Relaxed point defects in AgAlP2S6 (Fdd2)

Each is one defect in a periodic cell, named by the atoms that it adds and removes. Nearby atoms may have rearranged, and its site needn't be the most stable one. Unless it was free, the lattice is the bulk crystal's, which may come from another functional.

P in place of one Al atom (Ag6Al5P13S36, charge -1, atomic moments summing to 0.5 μB), loosely relaxed in r2SCAN+rVV10:
60
Lattice="0 -10.7668 0 0 -5.3834 10.3682 -11.5963 -5.3834 0" pbc="T T T"
Ag -11.586 -5.454 0.014
Ag -3.819 -5.372 0.012
S -7.61 -13.537 0.121
Ag -7.695 -10.589 0.138
S -11.438 -8.191 0.13
S -3.756 -8.206 0.096
S -0.076 -7.992 0.148
S -3.963 -2.586 0.167
S -7.793 -7.864 0.265
Al -5.816 -13.478 1.709
Al -9.679 -8.07 1.746
Al -1.925 -8.123 1.662
S -1.997 -10.527 1.768
S -1.896 -5.702 1.942
S -5.909 -5.12 1.948
S -5.783 -11.055 1.98
S -9.765 -10.49 2.02
S -9.699 -5.658 2.009
S -11.496 -7.987 3.442
S -3.77 -7.926 3.386
S -4.121 -13.633 3.46
S -7.61 -13.313 3.465
S -0.344 -8.333 3.499
S -7.99 -8.227 3.542
P -10.883 -16.842 3.602
P -6.903 -11.425 3.625
P -1.137 -10.206 3.585
P -3.025 -6.06 3.572
P -4.793 -4.762 3.592
P -8.673 -10.122 3.665
S -2.382 -10.707 5.037
S -9.776 -16.364 5.286
S -5.708 -16.09 5.326
Ag -9.604 -13.462 5.31
Ag -1.885 -13.264 5.312
S -5.928 -10.891 5.329
Ag -5.691 -8.139 5.277
S -2.065 -5.488 5.273
S -9.576 -10.704 5.395
P -11.439 -16.3 6.716
Al -7.714 -10.781 6.932
Al -3.838 -5.377 6.868
S -11.49 -13.665 7.149
S -3.891 -13.725 7.106
S -7.746 -8.352 7.133
S -11.48 -18.599 7.182
S -7.562 -13.173 7.243
S -3.735 -7.798 7.172
S -5.551 -16.291 8.63
S -2.058 -15.965 8.559
S -5.935 -10.587 8.637
S -9.407 -10.91 8.686
S -1.731 -10.889 8.744
S -9.635 -15.997 8.802
P -10.443 -14.157 8.803
P -2.771 -14.082 8.754
P -1.024 -12.742 8.826
P -6.644 -8.702 8.789
P -4.868 -7.413 8.797
P -8.711 -12.804 8.867

P in place of one S atom (Ag6Al6P13S35, charge +1), relaxed in r2SCAN+rVV10:
60
Lattice="0 -10.7668 0 0 -5.3834 10.3682 -11.5963 -5.3834 0" pbc="T T T"
Ag -11.582 -16.096 0.04
S -3.734 -8.21 0.106
Ag -3.855 -5.382 0.09
S -0.007 -2.744 0.087
S -7.615 -13.478 0.159
S -7.898 -8.052 0.218
S -0.085 -8.02 0.197
S -3.97 -2.539 0.155
Al -9.829 -8.06 1.574
Al -5.767 -13.39 1.724
Al -1.952 -8.136 1.713
S -9.82 -10.575 1.922
S -1.862 -5.7 1.926
S -9.527 -5.606 1.915
S -5.869 -5.046 1.946
S -5.765 -10.908 1.975
S -1.978 -10.599 1.968
S -3.713 -7.924 3.425
S -4.036 -13.589 3.476
S -7.471 -13.224 3.477
S -0.284 -8.292 3.513
P -10.542 -16.674 3.625
P -6.866 -11.304 3.604
P -0.878 -10.212 3.608
P -2.987 -6.04 3.561
P -4.741 -4.714 3.582
P -8.855 -10.308 3.653
P -10.915 -8.037 3.725
S -8.651 -8.234 3.887
Ag -1.643 -13.603 5.16
S -5.675 -16.072 5.305
Ag -9.596 -13.519 5.276
S -1.774 -10.896 5.309
S -5.964 -10.685 5.319
S -2.014 -5.494 5.276
S -9.668 -16.065 5.365
S -9.667 -10.954 5.397
Ag -5.718 -8.017 5.396
Al -11.571 -16.178 6.925
Al -3.824 -5.366 6.864
Al -7.733 -10.763 6.957
S -3.816 -13.725 7.083
S -0.107 -8.372 7.13
S -11.412 -18.576 7.221
S -7.818 -8.338 7.163
S -3.761 -7.79 7.17
S -7.588 -13.174 7.251
S -5.576 -16.259 8.607
S -2.087 -16.02 8.606
S -9.873 -15.97 8.681
S -1.707 -10.958 8.651
S -9.446 -10.917 8.7
S -5.988 -10.567 8.67
P -10.589 -14.087 8.769
P -2.764 -14.127 8.76
P -8.78 -12.817 8.833
P -0.99 -12.838 8.828
P -6.682 -8.674 8.81
P -4.898 -7.383 8.792
Ag -7.691 -16.16 10.355

P in place of one S atom (Ag6Al6P13S35, charge -1), relaxed in r2SCAN+rVV10:
60
Lattice="0 -10.7668 0 0 -5.3834 10.3682 -11.5963 -5.3834 0" pbc="T T T"
S -7.616 -13.539 0.119
Ag -7.774 -10.71 0.054
S -3.761 -8.183 0.146
S -0.114 -8.119 0.14
S -7.828 -7.956 0.149
Ag -3.83 -5.376 0.06
S -3.973 -2.574 0.121
P -0.044 -2.736 0.253
Al -5.799 -13.445 1.691
Al -9.718 -8.07 1.664
Al -1.918 -8.124 1.723
S -5.843 -5.102 1.931
S -5.736 -11.037 1.952
S -9.736 -10.523 1.979
S -2.013 -10.513 2.033
S -1.844 -5.691 1.954
S -9.555 -5.637 2.044
S -4.04 -13.61 3.428
S -7.514 -13.314 3.447
S -7.924 -8.252 3.446
S -0.201 -8.236 3.476
S -3.671 -7.92 3.466
P -6.835 -11.418 3.604
P -8.616 -10.139 3.6
S -11.354 -7.913 3.593
P -2.966 -6.033 3.594
P -4.734 -4.732 3.576
P -10.672 -16.788 3.665
P -0.874 -10.133 3.656
Ag -5.824 -8.079 5.233
S -5.688 -16.051 5.292
Ag -1.911 -13.416 5.265
S -5.885 -10.867 5.321
S -9.541 -10.7 5.327
S -2.039 -5.449 5.311
S -9.737 -16.198 5.378
Ag -9.677 -13.454 5.366
S -1.809 -10.667 5.386
Al -3.875 -16.125 6.874
Al -7.721 -10.797 6.9
Al -11.544 -16.115 6.951
S -3.943 -13.697 7.133
S -7.782 -8.359 7.127
S -3.805 -7.78 7.123
S -11.507 -18.557 7.17
S -7.649 -13.196 7.16
S -0.072 -8.344 7.159
S -5.627 -16.294 8.611
S -2.168 -15.987 8.604
S -9.409 -10.891 8.625
S -5.95 -10.598 8.631
S -9.858 -15.95 8.67
S -1.705 -10.943 8.711
P -2.834 -14.093 8.777
P -8.801 -12.819 8.796
P -1.031 -12.841 8.81
P -6.673 -8.718 8.773
P -4.913 -7.411 8.768
P -10.637 -14.045 8.901
Ag -0.051 -5.643 10.361

S in place of one Ag atom (Ag5Al6P12S37, charge +1), loosely relaxed in r2SCAN+rVV10:
60
Lattice="0 -10.7668 0 0 -5.3834 10.3682 -11.5963 -5.3834 0" pbc="T T T"
Ag -3.812 -5.187 0.017
Ag -7.668 -10.785 0.127
S -3.753 -8.161 0.144
S -0.144 -7.883 0.079
S -4.005 -2.506 0.088
S -7.662 -13.543 0.177
S -11.436 -8.142 0.231
S -7.773 -8.115 0.197
S -0.07 -9.952 0.368
Al -5.808 -13.443 1.687
S -1.622 -10.417 1.697
Al -1.999 -7.867 1.739
Al -9.591 -8.128 1.768
S -5.8 -5.104 1.881
S -5.702 -11.052 2.038
S -9.726 -10.537 2.031
S -1.858 -5.544 1.951
S -9.241 -5.763 2.113
S -0.067 -8.078 3.331
S -4.032 -13.621 3.427
S -3.615 -7.911 3.423
S -7.483 -13.38 3.476
S -11.336 -7.835 3.51
P -10.49 -16.777 3.636
P -0.602 -9.995 3.556
S -7.9 -8.347 3.564
P -2.967 -5.989 3.603
P -4.76 -4.737 3.561
P -6.813 -11.489 3.676
P -8.608 -10.232 3.684
S -1.759 -10.549 5.109
S -5.742 -16.082 5.24
Ag -2.055 -13.505 5.181
S -2.068 -5.472 5.335
S -9.69 -16.194 5.422
Ag -9.588 -13.508 5.373
S -5.894 -10.946 5.41
S -9.558 -10.814 5.388
Ag -5.954 -8.177 5.386
Al -3.984 -16.156 6.84
Al -11.568 -16.109 6.875
S -0.054 -13.194 6.992
Al -7.739 -10.891 6.975
S -4.079 -13.703 7.144
S -3.919 -7.827 7.075
S -7.612 -13.321 7.221
S -7.92 -8.462 7.211
S -0.073 -8.367 7.226
S -5.758 -16.332 8.545
S -2.298 -16.046 8.528
S -1.837 -10.937 8.549
P -1.216 -12.832 8.578
S -9.982 -16.1 8.722
P -2.952 -14.167 8.738
S -9.42 -11.057 8.692
S -5.999 -10.636 8.713
P -5.008 -7.428 8.737
P -6.752 -8.763 8.824
P -10.565 -14.161 8.887
P -8.735 -12.943 8.854

S in place of one Ag atom (Ag5Al6P12S37, charge +3), loosely relaxed in r2SCAN+rVV10:
60
Lattice="0 -10.7668 0 0 -5.3834 10.3682 -11.5963 -5.3834 0" pbc="T T T"
Ag -3.966 -5.422 0.036
S -7.632 -13.384 0.088
S -3.71 -8.274 0.072
S -11.561 -7.9 0.122
S -3.933 -2.704 0.143
Ag -7.799 -10.72 0.222
S -0.037 -8.226 0.167
S -7.858 -8 0.191
Al -5.824 -13.438 1.681
Al -1.987 -8.171 1.763
Al -9.661 -7.969 1.785
S -5.732 -11.016 1.927
S -1.992 -5.762 1.864
S -5.985 -5.094 1.874
S -9.823 -10.394 1.991
S -9.65 -5.573 2.007
S -2.089 -10.558 2.09
S -4.113 -13.674 3.439
S -7.577 -13.265 3.417
S -3.814 -8.001 3.387
S -7.969 -8.182 3.518
S -0.313 -8.203 3.499
S -11.407 -7.864 3.521
P -3.101 -6.114 3.53
P -4.859 -4.776 3.508
P -6.866 -11.383 3.565
P -8.656 -10.08 3.623
P -10.729 -16.732 3.67
P -0.944 -10.108 3.704
Ag -1.896 -13.44 5.148
S -5.875 -16.099 5.207
Ag -9.625 -13.41 5.2
Ag -5.785 -8.126 5.181
S -2.155 -5.556 5.241
S -5.858 -10.861 5.27
S -9.766 -16.14 5.37
S -9.556 -10.687 5.358
S -1.851 -10.689 5.436
Al -4.111 -5.579 6.637
Al -7.64 -10.717 6.795
Al -11.57 -16.104 6.941
S -3.66 -14.001 7.095
S -7.755 -8.314 7.09
S -0.104 -8.256 7.117
S -3.743 -7.885 7.116
S -11.359 -18.566 7.166
S -7.679 -13.101 7.195
S -5.37 -16.314 8.648
S -9.929 -15.835 8.746
S -1.655 -11.032 8.749
S -6.107 -10.598 8.719
P -2.665 -14.207 8.823
P -10.588 -13.935 8.754
P -0.904 -12.893 8.766
S -9.355 -10.77 8.847
P -6.69 -8.642 8.774
P -4.822 -7.488 8.782
S -1.718 -5.389 8.843
P -8.743 -12.716 8.861
S -0.16 -16.111 10.22

S in place of one Ag atom (Ag5Al6P12S37, charge -1), relaxed in r2SCAN+rVV10:
60
Lattice="0 -10.7668 0 0 -5.3834 10.3682 -11.5963 -5.3834 0" pbc="T T T"
Ag -7.942 -10.935 0.125
S -11.435 -8.294 0.134
Ag -3.532 -5.132 0.141
S -7.615 -13.618 0.16
S -7.772 -8.143 0.221
S -3.845 -7.903 0.249
S -0.151 -7.87 0.167
S -3.983 -2.543 0.161
Al -5.803 -13.46 1.724
Al -9.679 -8.115 1.714
Al -1.908 -8.016 1.757
S -2.03 -10.398 1.931
S -9.605 -5.732 1.902
S -5.786 -11.046 1.974
S -5.803 -5.097 1.975
S -9.77 -10.538 2.076
S -1.8 -5.595 2.114
S -11.437 -7.936 3.434
P -10.723 -16.813 3.529
S -4.062 -13.562 3.479
S -7.534 -13.336 3.467
S -7.959 -8.277 3.546
S -0.16 -8.22 3.465
P -6.851 -11.442 3.64
P -0.887 -10.104 3.551
S -3.636 -7.846 3.553
P -4.742 -4.69 3.638
P -8.635 -10.172 3.7
P -2.96 -5.952 3.729
S -9.776 -16.285 5.266
S -5.721 -16.001 5.342
Ag -9.542 -13.57 5.337
Ag -1.963 -13.409 5.274
S -1.811 -10.656 5.289
Ag -5.8 -8.151 5.261
S -5.877 -10.912 5.35
S -9.521 -10.775 5.429
S -2.043 -5.383 5.466
Al -11.578 -16.164 6.84
Al -3.958 -16.054 6.934
Al -7.661 -10.878 6.981
S -11.592 -18.52 7.136
S -11.566 -13.806 7.14
S -4.033 -13.595 7.191
S -7.546 -13.31 7.21
S -7.794 -8.414 7.171
S -3.828 -7.742 7.154
S -0.582 -5.349 8.375
S -9.784 -16.077 8.581
S -1.774 -10.894 8.572
S -5.667 -16.28 8.699
S -5.865 -10.6 8.652
P -10.476 -14.189 8.81
P -1.081 -12.786 8.816
S -9.241 -11.016 8.753
P -6.662 -8.756 8.799
P -4.94 -7.4 8.799
S -2.486 -15.998 8.878
P -2.997 -13.91 8.887
P -8.664 -12.931 8.854

S in place of one Ag atom (Ag5Al6P12S37, charge +2, atomic moments summing to 0.7 μB), loosely relaxed in r2SCAN+rVV10:
60
Lattice="0 -10.7668 0 0 -5.3834 10.3682 -11.5963 -5.3834 0" pbc="T T T"
Ag -7.815 -10.756 0.117
S -11.442 -8.077 0.069
Ag -3.917 -5.34 0.078
S -3.928 -2.569 0.126
S -3.782 -8.222 0.173
S -7.776 -7.997 0.185
S -0.168 -8.268 0.282
Al -5.851 -13.418 1.605
Al -9.679 -8.026 1.688
S -5.821 -10.997 1.846
S -5.951 -5.064 1.85
Al -2.133 -8.192 1.948
S -1.969 -5.754 1.944
S -9.828 -10.449 1.961
S -9.692 -5.605 1.983
S -2.308 -10.544 2.285
S -7.63 -13.276 3.315
S -4.151 -13.571 3.396
P -6.909 -11.399 3.517
S -8.018 -8.212 3.485
S -11.457 -7.925 3.456
S -3.897 -7.868 3.515
P -4.875 -4.675 3.502
P -10.787 -16.8 3.624
P -8.688 -10.116 3.595
S -0.4 -8.257 3.618
P -3.117 -5.995 3.591
P -1.018 -10.172 3.79
Ag -1.977 -13.423 5.04
S -5.909 -15.981 5.189
S -5.873 -10.916 5.206
S -9.748 -16.275 5.31
Ag -9.491 -13.538 5.31
S -9.538 -10.762 5.332
Ag -5.814 -8.152 5.254
S -2.182 -5.389 5.293
S -1.821 -10.789 5.567
Al -4.178 -5.402 6.666
Al -7.633 -10.829 6.826
Al -11.458 -16.182 6.949
S -7.7 -8.356 7.033
S -11.545 -13.761 7.111
S -3.684 -7.67 7.122
S -11.384 -18.65 7.231
S -3.758 -13.849 7.179
S -7.49 -13.248 7.156
S -5.825 -10.564 8.537
S -5.499 -16.246 8.636
S -9.244 -10.922 8.596
S -9.753 -15.98 8.661
P -6.588 -8.695 8.685
P -10.436 -14.061 8.778
P -0.959 -12.873 8.773
P -8.619 -12.818 8.78
P -4.827 -7.386 8.766
S -1.804 -16 8.902
P -2.765 -14.14 8.899
S -1.532 -10.983 8.873
S -0.222 -15.697 10.301
S -7.612 -18.902 10.361

S in place of one Al atom (Ag6Al5P12S37, charge +1), relaxed in r2SCAN+rVV10:
60
Lattice="0 -10.7668 0 0 -5.3834 10.3682 -11.5963 -5.3834 0" pbc="T T T"
Ag -11.59 -16.144 0.09
S -7.636 -13.514 0.143
Ag -7.761 -10.759 0.092
S -11.508 -8.186 0.15
S -3.759 -8.117 0.148
S -7.846 -8.029 0.148
S -0.098 -7.957 0.143
Ag -3.834 -5.39 0.092
S -3.967 -2.636 0.142
Al -5.801 -13.46 1.707
Al -9.667 -8.098 1.725
Al -1.935 -8.051 1.723
S -5.742 -11.04 1.959
S -9.754 -10.507 1.982
S -2.004 -10.484 1.971
S -9.592 -5.665 1.972
S -1.847 -5.642 1.983
S -5.858 -5.112 1.961
S -0.164 -8.219 3.445
S -4.07 -13.611 3.469
S -7.529 -13.307 3.468
S -7.954 -8.237 3.475
S -11.43 -7.927 3.452
S -3.643 -7.915 3.475
P -10.725 -16.817 3.596
P -6.844 -11.413 3.613
P -8.631 -10.135 3.624
P -0.868 -10.095 3.592
P -2.969 -6.016 3.625
P -4.757 -4.739 3.615
Ag -9.626 -13.452 5.243
Ag -1.981 -13.466 5.229
S -9.741 -16.265 5.309
S -5.701 -16.075 5.33
S -5.9 -10.845 5.33
S -9.569 -10.693 5.346
S -1.855 -10.645 5.306
Ag -5.798 -8.079 5.272
S -2.031 -5.459 5.347
Al -7.727 -10.763 6.9
S -0.008 -10.765 6.906
Al -3.875 -5.389 6.901
S -11.542 -18.547 7.132
S -0.063 -8.371 7.14
S -3.943 -13.726 7.156
S -7.663 -13.193 7.157
S -7.815 -8.351 7.151
S -3.788 -7.801 7.152
S -1.754 -10.891 8.646
S -5.583 -16.308 8.661
S -9.857 -16.026 8.653
S -2.114 -15.967 8.665
S -9.493 -10.948 8.659
S -6.023 -10.611 8.665
P -10.551 -14.113 8.819
P -2.831 -14.088 8.794
P -8.776 -12.828 8.795
P -1.054 -12.805 8.809
P -6.699 -8.711 8.794
P -4.905 -7.44 8.794

S in place of one Al atom (Ag6Al5P12S37, charge -1), loosely relaxed in r2SCAN+rVV10:
60
Lattice="0 -10.7668 0 0 -5.3834 10.3682 -11.5963 -5.3834 0" pbc="T T T"
Ag -11.357 -15.889 0.08
Ag -7.371 -10.314 0.127
S -11.42 -8.182 0.13
S -3.79 -8.148 0.111
S -0.107 -7.882 0.135
S -7.624 -13.564 0.151
S -3.977 -2.602 0.156
S -7.785 -7.723 0.319
S -1.934 -10.517 1.65
Al -1.937 -8.092 1.645
Al -5.801 -13.513 1.707
Al -9.688 -8.045 1.801
S -5.739 -11.07 2.004
S -9.732 -10.452 2.019
S -1.91 -5.682 1.974
S -5.919 -5.144 1.955
S -9.676 -5.63 2.073
S -7.612 -13.305 3.442
S -3.803 -7.923 3.38
S -4.138 -13.651 3.464
P -1.235 -10.22 3.541
S -0.426 -8.343 3.522
S -11.469 -7.959 3.475
P -10.934 -16.793 3.61
P -6.89 -11.424 3.629
S -7.973 -8.208 3.584
P -3.05 -6.062 3.593
P -4.819 -4.774 3.602
P -8.653 -10.105 3.665
S -2.581 -10.788 4.855
S -9.808 -16.208 5.272
S -5.738 -16.092 5.337
Ag -9.471 -13.35 5.271
Ag -5.682 -8.168 5.272
S -2.094 -5.49 5.295
S -5.938 -10.914 5.351
S -9.572 -10.695 5.392
Ag -1.868 -13.149 5.502
S -11.425 -15.976 6.648
Al -7.718 -10.778 6.939
Al -3.859 -5.369 6.881
S -11.375 -13.963 7.117
S -3.956 -13.734 7.129
S -11.535 -18.84 7.18
S -7.788 -8.375 7.161
S -3.772 -7.812 7.167
S -7.554 -13.198 7.268
S -5.623 -16.334 8.606
S -2.178 -15.992 8.631
S -9.541 -11.007 8.587
S -1.754 -10.92 8.623
P -1.02 -12.785 8.72
S -5.989 -10.616 8.656
P -2.818 -14.078 8.774
P -6.686 -8.727 8.815
P -4.906 -7.446 8.795
P -8.702 -12.825 8.887
S -9.499 -16.092 9.038
P -10.304 -14.311 8.976
Ag -3.717 -10.739 10.322

S in place of one Al atom (Ag6Al5P12S37, charge -3), loosely relaxed in r2SCAN+rVV10:
60
Lattice="0 -10.7668 0 0 -5.3834 10.3682 -11.5963 -5.3834 0" pbc="T T T"
Ag -3.841 -5.502 0.04
Ag -7.646 -10.451 0.062
S -0.164 -7.99 0.124
S 0.001 -2.917 0.111
S -3.988 -2.523 0.133
Ag -0.28 -0.226 0.101
S -7.62 -13.525 0.155
S -3.808 -8.273 0.23
S -7.898 -7.815 0.259
Al -5.807 -13.382 1.714
Al -9.86 -8.012 1.685
Al -1.898 -8.161 1.761
S -9.952 -5.702 1.816
S -5.839 -5.05 1.938
S -5.735 -10.95 1.966
S -9.709 -10.45 1.99
S -2.013 -10.53 2.037
S -1.867 -5.708 1.994
S -4.013 -13.575 3.427
S -7.509 -13.237 3.426
S -11.457 -7.961 3.428
S -0.275 -8.261 3.498
S -7.964 -8.174 3.54
S -3.76 -7.884 3.486
P -6.855 -11.344 3.61
P -8.643 -10.062 3.644
P -2.992 -6.029 3.624
P -4.728 -4.691 3.585
P -10.702 -16.822 3.834
P -0.978 -10.159 3.79
S -8.986 -15.983 4.654
Ag -5.852 -8.117 5.222
S -5.681 -15.979 5.305
Ag -1.986 -13.091 5.293
S -9.55 -10.712 5.34
S -2.118 -10.538 5.345
S -2.071 -5.442 5.334
S -5.918 -10.861 5.357
Ag -9.694 -13.95 5.761
S -10.512 -17.275 6.102
Al -3.878 -16.107 6.885
Al -7.79 -10.786 6.928
S -3.84 -7.768 7.135
S -3.998 -13.718 7.2
S -0.106 -13.46 7.164
S -7.829 -8.346 7.182
S -0.057 -8.227 7.212
S -7.641 -13.175 7.251
S -5.659 -16.29 8.594
S -2.171 -15.974 8.627
S -9.492 -10.906 8.634
S -5.989 -10.592 8.65
S -1.858 -10.896 8.724
P -10.587 -14.21 8.778
P -2.865 -14.078 8.842
P -1.132 -12.72 8.809
P -6.702 -8.71 8.81
P -4.944 -7.401 8.782
S -9.719 -16 8.869
P -8.846 -12.812 8.863

S in place of one Al atom (Ag6Al5P12S37, charge -2, atomic moments summing to 0.7 μB), loosely relaxed in r2SCAN+rVV10:
60
Lattice="0 -10.7668 0 0 -5.3834 10.3682 -11.5963 -5.3834 0" pbc="T T T"
Ag -3.858 -5.46 0.029
S -7.625 -13.513 0.103
Ag -7.593 -10.384 0.134
S -0.118 -7.967 0.132
S -3.987 -2.561 0.134
Ag -0.299 -0.305 0.11
S -11.539 -8.275 0.158
S -3.784 -8.262 0.175
S -7.852 -7.766 0.305
Al -5.844 -13.411 1.686
Al -1.902 -8.138 1.735
Al -9.789 -8.03 1.757
S -10.001 -5.665 1.88
S -5.889 -5.074 1.935
S -5.749 -10.981 1.956
S -9.755 -10.473 2.012
S -2.047 -10.517 1.976
S -1.889 -5.697 1.964
S -4.066 -13.59 3.405
S -7.544 -13.269 3.41
S -3.788 -7.884 3.436
S -0.327 -8.269 3.531
S -7.977 -8.229 3.534
S -11.434 -7.996 3.534
P -6.871 -11.385 3.6
P -3.022 -6.029 3.59
P -4.77 -4.707 3.574
P -8.66 -10.121 3.651
P -1.084 -10.146 3.761
P -10.829 -16.837 3.866
S -9.01 -16.129 4.572
Ag -2.11 -13.12 5.216
Ag -5.796 -8.11 5.244
S -5.692 -16 5.313
S -5.923 -10.89 5.333
S -2.258 -10.55 5.279
S -2.08 -5.437 5.292
S -9.551 -10.771 5.357
Ag -9.607 -14.095 5.785
S -10.901 -17.036 6.277
Al -3.861 -16.116 6.872
Al -7.767 -10.8 6.919
S -0.013 -13.363 7.131
S -7.79 -8.35 7.124
S -3.778 -7.762 7.14
S -3.945 -13.714 7.173
S -11.573 -13.613 7.222
S -7.609 -13.177 7.29
S -5.583 -16.275 8.607
S -2.047 -15.923 8.571
S -5.961 -10.58 8.622
S -9.452 -10.886 8.677
S -1.802 -10.851 8.717
P -10.522 -14.19 8.812
P -2.804 -14.055 8.812
P -1.103 -12.665 8.85
P -6.68 -8.697 8.774
P -4.906 -7.402 8.773
S -9.649 -15.976 8.921
P -8.8 -12.784 8.907

S in place of one P atom (Ag6Al6P11S37, charge -1), loosely relaxed in r2SCAN+rVV10:
60
Lattice="0 -10.7668 0 0 -5.3834 10.3682 -11.5963 -5.3834 0" pbc="T T T"
Ag -3.749 -5.201 0.028
Ag -7.809 -10.739 0.15
S -0.001 -2.9 0.131
Ag -0.016 -0.177 0.134
S -3.964 -2.505 0.23
S -7.603 -13.431 0.252
S -7.983 -8.055 0.34
Al -1.905 -8.137 1.538
Al -5.763 -13.408 1.844
Al -9.972 -8.182 1.835
S -1.965 -10.526 1.908
S -1.898 -5.718 1.868
S -5.892 -5.081 1.962
S -5.733 -10.958 2.091
S -9.801 -10.625 2.089
S -9.705 -5.775 2.103
S -0.411 -2.636 2.939
S -0.173 -8.251 3.229
S -3.749 -7.999 3.267
S -4.04 -13.67 3.532
P -3.023 -6.14 3.491
S -7.465 -13.273 3.583
P -0.877 -10.117 3.568
P -4.756 -4.78 3.595
P -6.86 -11.36 3.715
P -8.72 -10.153 3.721
S -8.251 -8.211 3.656
S -10.744 -16.874 3.82
Ag -9.918 -13.149 5.096
Ag -0.889 -3.578 5.109
Ag -5.7 -8.14 5.25
S -9.699 -15.609 5.348
S -1.805 -10.532 5.298
S -2.063 -5.773 5.272
S -5.681 -5.426 5.304
S -5.932 -10.777 5.44
S -9.6 -10.72 5.491
Al -11.514 -15.939 6.786
Al -3.844 -5.429 6.868
S -11.414 -18.412 6.989
S -3.822 -13.804 6.954
Al -7.733 -10.751 7.065
S -0.12 -8.178 7.213
S -3.809 -7.84 7.23
S -7.807 -8.327 7.254
S -7.591 -13.117 7.352
S -2.024 -16.002 8.519
S -1.736 -10.897 8.514
S -9.849 -15.922 8.606
P -2.738 -14.111 8.611
P -0.996 -12.77 8.624
S -5.556 -16.254 8.653
P -10.58 -14.055 8.79
S -9.435 -10.885 8.841
S -5.997 -10.545 8.801
P -8.783 -12.805 8.943
P -6.689 -8.649 8.901
P -4.904 -7.378 8.861
S -3.694 -13.561 10.329
S -0.077 -13.355 10.345

S in place of one P atom (Ag6Al6P11S37, charge -3), loosely relaxed in r2SCAN+rVV10:
60
Lattice="0 -10.7668 0 0 -5.3834 10.3682 -11.5963 -5.3834 0" pbc="T T T"
Ag -7.77 -10.718 0.027
S -11.539 -8.001 0.046
S -7.592 -13.536 0.103
Ag -3.957 -5.492 0.136
S -3.839 -8.251 0.224
S -0.22 -7.858 0.221
S -3.974 -2.634 0.152
Ag -11.389 -15.771 0.536
S -9.183 -5.526 1.362
Al -5.827 -13.426 1.727
Al -9.793 -7.586 1.719
Al -1.999 -8.258 1.811
S -5.752 -10.969 1.891
S -1.919 -10.582 2.002
S -9.875 -10.149 1.981
S -1.954 -5.683 1.978
S -5.944 -5.081 2.025
S -11.55 -7.367 3.236
S -7.619 -13.171 3.354
S -0.35 -8.275 3.376
S -4.109 -13.573 3.484
P -6.922 -11.289 3.513
P -8.662 -9.896 3.537
S -7.912 -8.041 3.462
P -0.412 -10.5 3.576
S -3.769 -7.906 3.559
P -3.041 -6.029 3.616
P -4.788 -4.694 3.631
S -9.885 -15.463 4.329
Ag -1.307 -13.863 4.994
Ag -10.172 -12.934 5.142
S -5.938 -10.829 5.241
S -1.563 -10.826 5.277
S -9.551 -10.5 5.295
Ag -5.954 -7.915 5.262
S -2.072 -5.481 5.35
S -5.709 -15.993 5.371
S -9.619 -16.73 5.825
Al -7.74 -10.88 6.829
Al -3.871 -16.13 6.946
Al -11.554 -16.292 6.96
S -7.692 -13.292 6.953
S -0.026 -8.525 7.126
S -3.78 -7.821 7.134
S -3.975 -13.757 7.21
S -7.781 -8.43 7.165
S -11.568 -18.764 7.289
S -9.411 -11.061 8.455
S -5.626 -16.384 8.624
S -1.87 -10.996 8.564
S -5.955 -10.687 8.642
S -2.19 -16.036 8.701
P -8.708 -12.96 8.678
P -10.565 -14.153 8.838
P -1.14 -12.858 8.837
P -6.655 -8.797 8.785
P -4.894 -7.494 8.78
P -2.892 -14.155 8.858
S -10.049 -16.098 9.002
S -7.728 -13.482 10.349

S in place of one P atom (Ag6Al6P11S37, charge -5), loosely relaxed in r2SCAN+rVV10:
60
Lattice="0 -10.7668 0 0 -5.3834 10.3682 -11.5963 -5.3834 0" pbc="T T T"
Ag -7.643 -10.63 0.08
S -3.857 -8.379 0.128
S -7.835 -7.973 0.088
Ag -3.878 -5.752 0.127
S -3.948 -2.621 0.068
S -7.582 -13.569 0.162
S -11.385 -8.121 0.317
S -0.329 -8.08 0.267
Ag -11.425 -16.045 0.662
Al -5.698 -13.539 1.767
Al -2.091 -8.81 1.806
Al -9.604 -7.569 1.783
S -1.942 -5.225 1.792
S -9.599 -10.962 1.877
S -2.018 -10.972 1.932
S -5.624 -11.116 1.996
S -9.32 -5.435 2.009
S -5.76 -5.125 1.956
S -11.303 -8.364 3.251
S -7.842 -8.396 3.264
S -3.775 -7.902 3.269
S -0.708 -7.643 3.345
S -3.963 -13.671 3.426
P -8.596 -10.286 3.42
P -2.438 -6.28 3.433
S -7.391 -13.4 3.535
P -4.436 -4.913 3.536
P -6.778 -11.498 3.61
P -0.019 -10.333 3.982
S -10.609 -17.701 4.506
Ag -5.862 -7.946 5.067
S -5.599 -16.068 5.248
Ag -2.362 -12.874 5.295
Ag -10.679 -12.727 5.301
S -5.883 -10.834 5.327
S -9.487 -10.573 5.278
S -1.724 -10.406 5.264
S -1.981 -5.474 5.322
S -10.112 -15.188 5.457
S -11.435 -18.266 6.436
Al -3.809 -5.399 6.774
Al -7.719 -10.807 6.883
Al -0.176 -10.539 6.954
S -7.683 -13.201 7.118
S -3.876 -7.836 7.084
S -3.998 -13.753 7.153
S -7.805 -8.375 7.166
S -0.439 -8.152 7.554
S -2.201 -16.072 8.55
S -5.671 -16.342 8.593
S -9.457 -10.916 8.568
S -5.986 -10.629 8.635
S -9.998 -15.95 8.689
P -8.801 -12.82 8.747
S -1.799 -11.063 8.658
P -2.836 -14.161 8.777
P -1.006 -12.97 8.767
P -6.678 -8.734 8.807
P -4.921 -7.441 8.768
P -10.637 -14.044 8.907
